Relaxed structures from a DFT study of these cases:
- an O vacancy with added H near the interface of La-doped HfO2/SiO2 on Si(001)
- an O vacancy near the interface of La-doped HfO2/SiO2 on Si(001)

They can include metastable forms and reference structures, such as a clean host or a free molecule. Learned potentials proposed many of the starting structures, and made any amorphous part.

A periodic cell (H5Hf29La4O127Si122, charge +1), relaxed in r2SCAN:
287
Lattice="10.8885 0 0 0 10.8885 0 -0.2157 0.2866 38.3443" pbc="T T T"
Si 7.374 1.484 0.13
Si 6.451 6.598 0.325
Si 3.582 9.469 0.276
Si 9.269 3.954 0.47
Si 4.331 4.335 0.499
Si 1.668 7.005 0.458
Si 9.969 10.024 0.485
Si 0.707 0.949 0.594
Si 5.559 2.623 1.499
Si 5.343 8.323 1.518
Si 8.036 5.504 1.704
Si 0.012 8.204 1.65
Si 2.53 0.039 1.758
Si 8.274 0.082 1.785
Si 10.782 2.772 1.815
Si 2.802 5.511 1.843
Si 4.057 1.421 2.936
Si 6.749 4.06 3.044
Si 9.463 6.88 2.99
Si 6.749 9.601 2.959
Si 1.336 4.146 3.078
Si 4.103 6.979 3.101
Si 9.462 1.482 3.242
Si 1.282 9.539 3.16
Si 5.387 0.069 4.352
Si 2.722 2.777 4.387
Si 5.425 5.511 4.394
Si 10.83 5.531 4.39
Si 8.108 8.244 4.362
Si 10.842 0.062 4.499
Si 8.078 2.824 4.529
Si 2.69 8.24 4.494
Si 1.357 1.435 5.801
Si 6.705 1.421 5.803
Si 4.035 4.174 5.761
Si 9.49 4.198 5.808
Si 1.297 6.869 5.799
Si 6.792 6.869 5.768
Si 4.058 9.631 5.795
Si 9.446 9.589 5.788
Si 8.1 0.068 7.142
Si -0.031 2.817 7.139
Si 2.67 5.512 7.143
Si 5.417 8.244 7.128
Si 2.706 0.088 7.181
Si 5.37 2.818 7.154
Si 8.144 5.549 7.179
Si 10.831 8.254 7.151
Si 9.468 1.449 8.486
Si 4.029 1.474 8.549
Si 1.318 4.169 8.52
Si 6.755 4.174 8.512
Si 4.041 6.89 8.492
Si 9.492 6.916 8.544
Si 1.317 9.611 8.522
Si 6.756 9.611 8.517
Si -0.033 0.13 9.86
Si 5.423 0.117 9.876
Si 2.652 2.822 9.908
Si 8.09 2.784 9.87
Si 5.398 5.546 9.875
Si -0.019 5.553 9.877
Si 2.689 8.239 9.879
Si 8.114 8.271 9.891
Si 4.032 4.184 11.241
Si 9.485 4.159 11.162
Si 4.061 9.642 11.201
Si 9.471 9.683 11.2
Si 1.295 1.478 11.292
Si 6.724 1.471 11.319
Si 1.352 6.876 11.281
Si 6.753 6.907 11.255
Si 8.124 5.463 12.526
Si -0.04 8.329 12.51
Si 2.732 0.107 12.583
Si 8.15 0.127 12.64
Si 10.788 2.878 12.624
Si 5.405 8.319 12.599
Si 5.299 2.835 12.686
Si 2.716 5.484 12.679
Si 9.513 6.879 13.76
Si 1.325 9.676 13.888
Si 9.447 1.542 14.04
Si 6.739 4.195 13.975
Si 4.075 6.945 13.97
Si 6.78 9.665 14.002
Si 3.918 1.475 14.131
Si 1.317 4.109 14.079
Si 0.34 0.503 15.129
Si 0.241 5.893 15.14
Si 7.994 7.983 15.118
Si 2.471 8.12 15.22
Si 5.612 0.354 15.335
Si 5.697 5.852 15.27
Si 7.803 2.64 15.391
Si 1.985 2.237 15.459
O 1.342 7.006 15.648
O 6.877 6.934 15.723
O 6.708 1.483 15.824
O 8.977 8.48 16.357
H 5.112 5.288 16.513
O 10.425 5.428 16.545
H -0.046 10.875 16.461
O 3.067 8.733 16.628
O 4.988 10.574 16.7
O 8.282 3.366 16.789
O 1.988 2.462 17.137
Si 3.744 9.921 17.48
Si 9.011 8.352 17.944
O 2.651 11 17.923
Si 10.612 5.629 18.115
Si 8.202 3.971 18.278
Si 1.814 1.417 18.391
O 7.282 5.305 18.382
O 10.018 7.143 18.539
O 7.538 7.977 18.468
O 0.256 0.954 18.601
O 1.263 5.554 18.607
O 9.485 9.735 18.604
O 9.682 4.473 18.79
O 4.308 9.317 18.894
O 5.273 6.794 19.045
Si 6.887 6.66 19.171
O 7.583 2.847 19.254
Si 10.312 10.8 19.514
Si 4.341 7.917 19.732
O 2.298 1.922 19.855
O 2.865 7.288 19.897
O 5.762 0.98 20.031
Si 2.059 5.871 19.997
O 3.208 4.753 20.297
O 0.436 9.777 20.324
Si 6.578 2.311 20.399
O 9.396 0.663 20.584
O 7.39 6.723 20.709
O 5.589 3.579 20.762
O 5.162 8.488 21.037
O 0.9 5.992 21.107
La 9.957 7.625 21.199
Hf 4.725 10.624 21.213
O 2.88 9.803 21.308
Si 4.335 4.391 21.405
H 9.585 5.118 21.424
O 8.389 9.283 21.593
Si 1.348 9.946 21.697
O 7.45 2.123 21.774
Hf 2.072 2.264 21.824
O 0.786 3.693 21.959
O 5.074 5.649 22.116
Hf 8.361 0.311 22.25
O 3.9 1.16 22.297
Hf 6.829 8.251 22.291
O 1.081 0.529 22.363
Si -0.114 4.989 22.377
O 3.542 3.613 22.588
O 0.665 8.809 22.619
O 6.222 10.406 22.578
La 7.482 4.474 22.775
O 8.093 6.841 23.045
O 10.693 6.48 23.186
O 9.887 4.13 23.584
O 2.692 7.064 23.596
O 9.654 0.485 23.662
O 5.396 8.05 23.831
Hf 4.462 6.368 23.902
O 1.997 2.101 24.092
O 5.813 2.844 24.065
Hf 4.044 1.893 24.201
O 7.614 9.101 24.291
Hf 1.041 7.718 24.412
Hf 0.554 0.761 24.595
O 6.394 5.391 24.59
O 1.391 9.824 24.939
O 4.205 10.901 24.926
Hf 8.445 7.361 24.982
Hf 5.856 9.753 25.117
O 0.923 5.742 25.262
Hf 10.576 4.183 25.514
O 10.358 2.111 25.731
O 9.017 5.511 25.695
Hf 5.958 3.813 25.849
O 4.166 5.67 25.788
O 9.939 8.263 25.877
O 4.25 2.684 26.205
O 2.152 7.767 26.262
O 7.642 2.986 26.413
O 4.72 8.639 26.404
Hf 2.757 9.746 26.508
O 6.689 10.797 26.597
O 1.86 0.785 26.692
O 7.394 7.502 26.748
O 1.495 3.844 26.841
Hf 2.296 5.765 26.762
Hf 5.347 6.886 27.304
Hf 9.112 1.927 27.402
O 6.345 5.124 27.408
O 9.839 4.022 27.532
Hf 8.336 5.461 27.63
O 9.718 10.835 27.57
Hf 3.172 1.911 27.778
Hf 9.029 8.827 27.82
O 4.067 10.822 27.885
O 3.802 5.907 28.23
O 1.732 9.472 28.339
O 1.058 6.019 28.368
Hf 6.138 0.284 28.476
O 9.286 6.909 28.535
O 10.694 2.054 28.771
Hf 0.67 3.945 28.803
O 7.618 1.718 28.912
O 5.044 2.044 29.027
O 7.49 9.542 28.971
O 2.526 3.302 29.148
Hf 0.373 10.994 29.076
O 5.757 7.244 29.212
O 10.341 9.13 29.374
O 2.268 0.837 29.524
O 8.075 4.635 29.486
Hf 1.122 7.661 29.639
O 3.191 7.936 29.747
Hf 3.257 9.952 29.913
Hf 6.73 3.237 30.143
O 5.278 10.135 30.072
Hf 4.13 6.118 30.196
O 5.144 4.391 30.462
O -0.044 4.587 30.65
Hf 6.512 8.574 30.587
O 2.189 5.726 30.803
Hf 9.106 5.804 30.943
O 8.116 7.509 30.867
O 10.712 7.111 30.999
O -0.083 0.461 31.091
La 3.605 2.26 31.119
O 1.494 9.191 31.117
O 6.133 1.951 31.63
O 1.194 2.828 31.683
O 5.133 7.382 31.675
Si 1.369 4.609 31.776
O 3.373 10.805 31.797
O 7.869 4.181 31.881
La 9.79 8.967 31.914
Si 0.069 1.71 32.125
O 9.454 2.248 32.261
O 7.278 9.537 32.413
O 2.969 4.223 32.491
O 9.278 6.42 32.953
Hf 2.304 9.636 33.021
Si 8.516 3.28 33.078
O 0.698 5.156 33.133
Si 6.044 1.895 33.26
Si 4.657 7.375 33.251
O 3.126 7.874 33.284
O 0.562 1.242 33.617
O 4.843 2.974 33.584
Si 3.992 4.388 33.742
O 4.813 5.799 33.669
O 5.764 0.381 33.75
O 0.309 9.655 33.813
Si 6.505 9.8 33.837
O 7.405 2.451 33.907
Si 10.193 5.5 33.895
O 5.539 8.491 34.037
O 9.39 4.103 34.136
O 3.063 10.604 34.573
Si 0.063 11.017 34.727
O 3.259 4.403 35.147
O 9.441 0.48 35.191
O 7.413 9.854 35.187
O 10.55 6.119 35.326
Si 2.636 0.358 35.977
O 2.766 1.977 35.972
O 1.014 10.949 36.03
Si 8.27 10.792 36.209
Si 2.538 3.537 36.3
O 0.995 4.031 36.347
Si 0.139 5.377 36.684
O 7.289 0.966 36.992
O 3.49 10.603 37.203
O 9.082 9.95 37.337
H 6.875 7.406 37.433
O 9.726 4.97 37.525
O 1.001 6.471 37.473
H 0.843 1.773 37.614
O 3.243 3.894 37.684
O 8.054 3.103 38.186
O 5.122 5.749 38.19
O 2.436 8.467 38.225

A periodic cell (H5Hf29La4O127Si122, charge +3), relaxed in r2SCAN:
287
Lattice="10.8885 0 0 0 10.8885 0 -0.2157 0.2866 38.3443" pbc="T T T"
Si 7.344 1.453 0.181
Si 6.42 6.521 0.326
Si 3.562 9.425 0.357
Si 9.248 3.901 0.507
Si 4.304 4.277 0.544
Si 1.678 6.966 0.51
Si 9.978 9.992 0.505
Si 0.723 0.902 0.644
Si 5.54 2.565 1.529
Si 5.341 8.257 1.531
Si 8.008 5.447 1.721
Si -0.005 8.15 1.663
Si 8.267 0.026 1.797
Si 10.776 2.723 1.836
Si 2.513 10.865 1.837
Si 2.801 5.465 1.888
Si 4.058 1.355 2.97
Si 9.452 6.813 2.995
Si 6.753 9.529 2.964
Si 6.739 3.994 3.063
Si 1.335 4.084 3.097
Si 4.113 6.921 3.128
Si 1.259 9.459 3.198
Si 9.462 1.414 3.253
Si 2.717 2.708 4.402
Si 5.421 5.439 4.41
Si 10.821 5.461 4.391
Si 8.103 8.17 4.367
Si 5.392 10.878 4.358
Si 8.073 2.749 4.532
Si 2.685 8.162 4.509
Si 10.827 10.878 4.517
Si 6.709 1.338 5.8
Si 1.356 1.354 5.802
Si 4.033 4.098 5.768
Si 9.49 4.115 5.8
Si 1.295 6.783 5.799
Si 6.794 6.79 5.77
Si 4.062 9.549 5.792
Si 9.437 9.509 5.793
Si -0.035 2.733 7.129
Si 5.372 2.73 7.14
Si 2.664 5.425 7.141
Si 5.413 8.156 7.121
Si 10.829 8.168 7.137
Si 8.094 10.872 7.141
Si 8.143 5.459 7.164
Si 2.709 10.888 7.165
Si 4.035 1.378 8.523
Si 9.472 1.359 8.472
Si 1.318 4.074 8.508
Si 6.76 4.079 8.49
Si 4.039 6.797 8.48
Si 9.496 6.817 8.515
Si 1.327 9.515 8.496
Si 6.755 9.517 8.503
Si 8.092 2.691 9.849
Si 5.4 5.443 9.845
Si -0.019 10.919 9.822
Si 2.66 2.716 9.873
Si -0.023 5.457 9.851
Si 2.682 8.138 9.861
Si 8.117 8.162 9.85
Si 5.417 10.907 9.851
Si 9.488 4.065 11.136
Si 9.496 9.558 11.134
Si 4.04 4.07 11.199
Si 6.761 6.799 11.212
Si 4.058 9.539 11.17
Si 1.314 1.367 11.251
Si 6.726 1.366 11.278
Si 1.344 6.767 11.258
Si 8.126 5.37 12.498
Si -0.044 8.221 12.49
Si 5.406 8.201 12.541
Si 8.172 10.88 12.539
Si 5.303 2.727 12.648
Si 10.812 2.769 12.561
Si 2.713 5.358 12.625
Si 2.731 10.88 12.558
Si 9.503 6.783 13.755
Si 9.477 1.388 13.912
Si 6.745 4.087 13.929
Si 4.077 6.812 13.893
Si 6.812 9.541 13.902
Si 1.33 9.553 13.873
Si 1.331 3.981 14.038
Si 3.934 1.354 14.093
Si 0.331 0.384 15.091
Si 0.258 5.774 15.072
Si 7.941 7.86 15.099
Si 5.68 0.234 15.214
Si 7.862 2.483 15.226
Si 5.664 5.722 15.221
Si 2.489 7.971 15.156
Si 1.992 2.089 15.404
O 1.358 6.873 15.632
O 6.759 1.364 15.74
O 6.798 6.844 15.709
O 8.821 8.344 16.431
H 5.046 5.167 16.457
O 10.43 5.3 16.481
H -0.073 10.832 16.452
O 8.497 3.162 16.593
O 3.139 8.549 16.576
O 5.14 10.365 16.579
O 1.982 2.237 17.113
Si 3.905 9.721 17.347
O 2.897 10.828 17.908
Si 8.289 3.79 18.038
O 7.346 5.127 18.03
Si 10.602 5.481 18.037
Si 9.014 8.163 17.982
Si 1.973 1.181 18.343
O 10.055 6.974 18.522
O 1.236 5.441 18.584
O 9.554 9.519 18.641
O 9.704 4.303 18.714
O 0.513 0.565 18.772
O 7.66 7.733 18.782
O 4.545 9.103 18.753
O 7.587 2.682 18.972
Si 7.035 6.257 19.133
O 5.425 6.517 19.188
Si 4.474 7.736 19.631
Si 10.367 10.541 19.583
O 2.95 7.202 19.731
O 5.583 1.078 19.774
O 2.541 1.785 19.753
Si 2.091 5.846 19.865
Si 6.541 2.309 20.116
O 3.134 4.66 20.2
O 9.364 0.553 20.446
O 5.673 3.691 20.445
O 7.718 5.876 20.563
O 0.199 9.466 20.66
Hf 4.64 10.569 20.824
O 2.748 9.882 20.882
O 5.068 8.408 21.005
O 1.006 6.011 21.131
Si 4.357 4.316 21.182
La 9.586 7.413 21.202
O 7.378 2.135 21.521
O 8.295 9.156 21.631
Hf 2.272 2.006 21.686
Si 1.411 9.819 21.746
Hf 8.26 0.313 22.04
O 1.035 3.52 21.961
O 4.986 5.601 21.954
O 6.207 10.504 22.111
O 1.061 0.456 22.302
O 3.907 0.816 22.307
O 3.825 3.287 22.297
La 7.162 4.486 22.486
Si 1.141 5.024 22.479
Hf 6.504 8.503 22.476
O 7.587 6.854 23.023
O 1.347 8.776 22.963
O 10.589 5.127 23.345
O 2.409 5.571 23.303
O 9.514 0.673 23.487
H 10.359 6.147 23.539
O 10.004 7.505 23.577
Hf 4.288 6.231 23.831
O 4.996 8.072 23.87
O 2.169 2.049 24.024
Hf 4.17 1.684 24.126
O 5.985 2.527 24.106
O 7.33 9.286 24.217
Hf 0.384 1.124 24.356
O 5.908 5.143 24.376
Hf 8.35 7.535 24.834
Hf 0.515 8.432 24.804
O 4.277 10.805 25.1
O 1.079 10.398 25.226
O 0.618 6.396 25.408
O 10.409 2.561 25.536
O 8.8 5.66 25.592
Hf 5.856 9.537 25.6
Hf 10.607 4.583 25.66
Hf 6.018 3.683 25.777
O 3.92 6.122 25.784
O 9.65 8.756 25.891
O 4.288 2.728 26.159
O 6.805 7.706 26.243
O 2.013 8.257 26.192
O 7.734 3.059 26.45
Hf 2.788 10.106 26.637
O 1.415 4.362 26.796
Hf 2.143 6.265 26.765
O 4.454 8.733 26.82
O 7.022 10.47 26.971
O 1.891 1.029 27.187
O 6.265 5.183 27.232
Hf 5.189 6.921 27.356
O 9.827 0.35 27.549
Hf 9.206 2.252 27.559
O 9.862 4.381 27.596
Hf 8.208 5.607 27.648
O 4.354 0.216 27.783
Hf 8.878 9.357 27.839
Hf 3.438 2.083 27.92
O 8.804 7.364 28.119
O 3.609 6.014 28.285
O 0.905 6.398 28.395
O 1.911 9.667 28.504
Hf 6.214 0.386 28.721
O -0.023 2.417 28.789
Hf 0.574 0.438 28.968
O 7.736 1.917 28.986
Hf 0.849 4.316 28.951
O 2.609 3.435 29.126
O 5.188 2.192 29.192
O 10.401 9.414 29.22
O 5.692 7.271 29.264
O 7.605 9.818 29.401
O 7.994 4.871 29.529
O 2.513 0.962 29.716
Hf 1.018 7.966 29.674
O 3.067 7.962 30.011
O 5.223 10.177 30.149
Hf 3.212 10.006 30.245
Hf 6.757 3.373 30.272
Hf 4.047 6.169 30.258
O 5.144 4.49 30.559
O 2.084 5.456 30.633
Hf 6.467 8.58 30.709
O -0.164 4.626 30.756
O 10.589 7.251 30.919
O 8.077 7.535 30.886
O -0.024 0.649 30.971
Hf 9.072 5.851 31.138
La 3.636 2.377 31.293
O 1.383 9.31 31.282
O 6.144 2.025 31.725
O 1.194 2.913 31.823
O 5.084 7.393 31.764
Si 1.331 4.631 31.878
La 9.706 9.173 31.868
O 7.896 4.186 31.956
O 3.335 10.826 32.054
Si 0.073 1.746 32.159
O 9.433 2.206 32.356
O 7.207 9.551 32.48
O 2.974 4.391 32.587
O 9.244 6.49 33.063
Si 8.542 3.283 33.171
O 0.698 5.338 33.166
Hf 2.211 9.616 33.234
O 3.052 7.84 33.334
Si 6.044 1.961 33.365
Si 4.605 7.407 33.351
O 0.568 1.16 33.603
O 4.822 3.039 33.636
O 5.758 0.446 33.827
O 4.832 5.857 33.812
Si 3.986 4.466 33.87
O 0.174 9.629 33.881
Si 6.454 9.84 33.922
O 7.394 2.535 34.015
Si 10.199 5.581 33.99
O 9.469 4.132 34.15
O 5.444 8.569 34.101
O 3.048 10.513 34.734
Si -0.016 11.02 34.781
O 9.373 0.542 35.203
O 7.399 9.851 35.227
O 3.254 4.421 35.26
O 10.537 6.158 35.423
O 2.729 1.967 35.951
Si 2.583 0.356 36.09
O 0.952 10.956 36.06
O 0.949 4.003 36.333
Si 8.24 10.803 36.26
Si 2.493 3.51 36.366
Si 0.125 5.348 36.756
O 7.231 0.94 37.026
O 9.107 9.959 37.329
O 3.431 10.636 37.317
H 6.844 7.319 37.427
O 1.036 6.396 37.533
O 9.703 4.931 37.56
H 0.92 1.726 37.679
O 3.162 3.814 37.77
O 8.044 3.051 38.203
O 5.089 5.67 38.187
O 2.427 8.431 38.245

A periodic cell (H5Hf29La4O127Si122, charge +3), relaxed in r2SCAN:
287
Lattice="10.8885 0 0 0 10.8885 0 -0.2157 0.2866 38.3443" pbc="T T T"
Si 7.345 1.461 0.182
Si 6.428 6.532 0.334
Si 3.56 9.432 0.353
Si 9.25 3.91 0.509
Si 4.308 4.287 0.542
Si 1.676 6.97 0.511
Si 9.977 9.999 0.502
Si 0.724 0.907 0.646
Si 5.539 2.571 1.53
Si 5.34 8.265 1.535
Si 8.011 5.452 1.728
Si -0.006 8.156 1.664
Si 8.266 0.031 1.798
Si 10.776 2.728 1.838
Si 2.513 10.869 1.839
Si 2.8 5.469 1.888
Si 4.058 1.359 2.973
Si 9.455 6.819 3.002
Si 6.753 9.534 2.968
Si 6.74 3.997 3.067
Si 1.336 4.087 3.1
Si 4.112 6.924 3.13
Si 1.26 9.462 3.199
Si 9.462 1.418 3.255
Si 2.716 2.71 4.406
Si 5.42 5.441 4.414
Si 10.822 5.463 4.398
Si 8.102 8.174 4.373
Si 5.392 10.881 4.364
Si 8.073 2.75 4.536
Si 2.684 8.164 4.514
Si 10.827 10.88 4.519
Si 6.709 1.339 5.807
Si 1.355 1.355 5.807
Si 4.032 4.099 5.772
Si 9.49 4.116 5.806
Si 1.296 6.784 5.807
Si 6.793 6.791 5.775
Si 4.061 9.55 5.797
Si 9.438 9.511 5.798
Si -0.036 2.731 7.136
Si 5.369 2.73 7.146
Si 2.663 5.423 7.149
Si 5.411 8.155 7.128
Si 10.828 8.168 7.144
Si 8.094 10.872 7.148
Si 8.141 5.458 7.17
Si 2.707 10.889 7.171
Si 4.032 1.378 8.531
Si 9.471 1.357 8.481
Si 1.317 4.071 8.516
Si 6.757 4.078 8.497
Si 4.039 6.794 8.49
Si 9.494 6.816 8.522
Si 1.326 9.515 8.504
Si 6.754 9.515 8.511
Si -0.02 10.916 9.833
Si 2.658 2.713 9.885
Si 8.087 2.689 9.855
Si 5.399 5.438 9.858
Si -0.026 5.454 9.857
Si 2.68 8.135 9.869
Si 8.114 8.158 9.861
Si 5.414 10.904 9.857
Si 9.482 4.064 11.142
Si 9.495 9.552 11.145
Si 4.038 4.065 11.215
Si 6.759 6.795 11.227
Si 4.057 9.534 11.179
Si 1.312 1.363 11.264
Si 6.723 1.361 11.285
Si 1.341 6.763 11.265
Si 8.124 5.364 12.514
Si -0.048 8.209 12.501
Si 8.167 10.874 12.546
Si 10.803 2.768 12.566
Si 2.709 5.359 12.637
Si 5.403 8.198 12.555
Si 2.73 10.871 12.57
Si 5.301 2.716 12.663
Si 9.502 6.775 13.776
Si 9.467 1.386 13.917
Si 6.742 4.078 13.944
Si 4.072 6.812 13.913
Si 1.327 9.54 13.881
Si 6.816 9.533 13.915
Si 1.322 3.982 14.041
Si 3.935 1.338 14.112
Si 0.321 0.374 15.084
Si 0.256 5.769 15.098
Si 7.939 7.851 15.121
Si 5.688 0.218 15.237
Si 7.859 2.476 15.245
Si 5.659 5.713 15.233
Si 2.484 7.969 15.181
Si 1.976 2.08 15.385
O 6.794 6.832 15.722
O 1.358 6.865 15.661
O 6.759 1.356 15.765
H 5.041 5.158 16.47
O 10.432 5.293 16.513
O 8.812 8.327 16.458
H -0.076 10.836 16.453
O 8.501 3.156 16.613
O 3.122 8.559 16.609
O 5.172 10.322 16.603
O 1.93 2.233 17.09
Si 3.912 9.724 17.366
O 2.948 10.875 17.911
Si 8.976 8.15 18.015
Si 8.287 3.773 18.061
O 7.334 5.1 18.063
Si 10.584 5.49 18.068
Si 1.962 1.188 18.325
O 1.208 5.453 18.643
O 10.014 6.963 18.558
O 9.707 4.287 18.75
O 9.516 9.517 18.654
O 0.538 0.499 18.775
O 7.603 7.717 18.774
O 4.511 9.1 18.801
O 7.613 2.646 18.994
Si 7.01 6.239 19.157
O 5.389 6.495 19.207
Si 10.385 10.483 19.595
O 2.488 1.878 19.707
Si 4.445 7.71 19.658
O 5.607 1.033 19.776
O 2.899 7.237 19.805
Si 2.086 5.844 19.913
Si 6.564 2.269 20.134
O 3.176 4.692 20.155
O 9.448 0.527 20.499
O 5.673 3.629 20.451
O 7.679 5.859 20.589
O 0.228 9.375 20.645
Hf 4.711 10.513 20.815
H 0.536 3.481 20.878
O 2.673 10.214 20.878
O 5.014 8.377 21.045
Si 4.333 4.235 21.167
O 0.998 5.91 21.196
La 9.606 7.318 21.336
O 7.398 2.077 21.533
O 8.307 9.112 21.591
Hf 2.369 1.672 21.655
O 1.075 3.416 21.681
Si 1.385 9.783 21.76
O 4.974 5.487 21.991
Hf 8.29 0.255 22.057
O 6.256 10.452 22.071
O 3.739 3.165 22.201
O 0.94 0.372 22.369
O 4.028 0.739 22.377
La 7.152 4.446 22.527
Si 1.13 4.91 22.544
Hf 6.537 8.45 22.477
O 1.506 8.702 22.925
O 7.633 6.822 23.029
O 2.46 5.367 23.297
O 10.676 4.744 23.414
O 9.466 0.676 23.552
O 9.981 7.748 23.551
Hf 4.295 6.207 23.838
O 2.108 2.053 23.908
O 5.015 8.042 23.852
O 5.917 2.614 24.07
Hf 4.137 1.736 24.174
O 7.341 9.283 24.185
Hf 0.34 1.126 24.398
O 5.938 5.188 24.404
Hf 8.418 7.559 24.831
Hf 0.548 8.438 24.775
O 4.299 10.85 25.117
O 1.112 10.397 25.195
O 0.655 6.423 25.333
Hf 10.608 4.621 25.535
O 10.39 2.547 25.596
O 8.817 5.687 25.585
Hf 5.885 9.56 25.593
Hf 5.999 3.722 25.804
O 3.925 6.111 25.78
O 9.7 8.755 25.938
O 4.263 2.739 26.152
O 2.029 8.265 26.209
O 6.851 7.753 26.262
O 7.701 3.03 26.393
Hf 2.797 10.111 26.641
O 1.39 4.387 26.745
Hf 2.138 6.271 26.755
O 4.474 8.751 26.789
O 7.018 10.513 26.956
O 1.889 1.043 27.155
O 6.285 5.206 27.236
Hf 5.207 6.949 27.347
O 9.83 0.358 27.547
Hf 9.218 2.276 27.5
O 9.845 4.381 27.573
Hf 8.238 5.637 27.652
O 4.334 0.217 27.817
Hf 8.896 9.363 27.842
Hf 3.415 2.095 27.933
O 8.845 7.373 28.157
O 3.62 6.05 28.27
O 0.899 6.416 28.375
O 1.904 9.691 28.497
Hf 6.223 0.418 28.715
O -0.033 2.424 28.775
Hf 0.806 4.325 28.902
Hf 0.561 0.452 28.966
O 7.723 1.957 28.957
O 2.583 3.477 29.099
O 5.175 2.221 29.178
O 5.706 7.306 29.248
O 10.405 9.429 29.234
O 7.606 9.844 29.389
O 7.993 4.908 29.53
O 2.499 1.003 29.7
Hf 1.037 7.973 29.677
O 3.092 8.003 29.989
Hf 4.05 6.196 30.245
Hf 3.224 10.045 30.217
O 5.237 10.216 30.161
Hf 6.763 3.401 30.257
O 5.145 4.517 30.539
O 2.087 5.528 30.631
O -0.157 4.66 30.727
Hf 6.47 8.609 30.702
O 10.602 7.282 30.93
O 8.085 7.571 30.889
O -0.022 0.67 30.972
Hf 9.076 5.886 31.133
La 3.637 2.408 31.285
O 1.402 9.339 31.262
O 6.144 2.053 31.712
O 1.192 2.946 31.802
Si 1.33 4.669 31.849
O 5.094 7.41 31.754
La 9.713 9.216 31.845
O 7.898 4.214 31.947
O 3.335 10.868 32.033
Si 0.075 1.78 32.15
O 9.431 2.232 32.339
O 7.215 9.582 32.474
O 2.977 4.417 32.565
O 0.695 5.358 33.148
O 9.24 6.503 33.064
Si 8.542 3.308 33.159
Hf 2.22 9.647 33.211
Si 4.609 7.431 33.338
O 3.058 7.87 33.315
Si 6.045 1.986 33.352
O 0.566 1.207 33.602
O 4.82 3.065 33.624
O 5.76 0.471 33.817
O 4.825 5.882 33.809
Si 3.981 4.49 33.855
O 0.185 9.669 33.859
Si 6.458 9.866 33.912
O 7.394 2.56 34.003
Si 10.202 5.595 33.981
O 9.475 4.144 34.143
O 5.449 8.593 34.087
O 3.054 10.536 34.722
Si -0.009 11.052 34.769
O 9.378 0.561 35.201
O 3.236 4.436 35.239
O 7.399 9.874 35.221
O 10.546 6.163 35.418
O 2.741 1.98 35.954
O 0.957 10.978 36.05
Si 2.588 0.369 36.081
O 0.95 4.006 36.343
Si 8.245 10.819 36.255
Si 2.497 3.524 36.357
Si 0.125 5.354 36.754
O 7.235 0.953 37.027
O 9.108 9.972 37.326
O 3.427 10.639 37.311
H 6.855 7.33 37.439
O 1.033 6.402 37.536
O 9.701 4.941 37.56
H 0.924 1.731 37.683
O 3.178 3.836 37.755
O 8.043 3.061 38.21
O 5.098 5.681 38.195
O 2.427 8.435 38.249
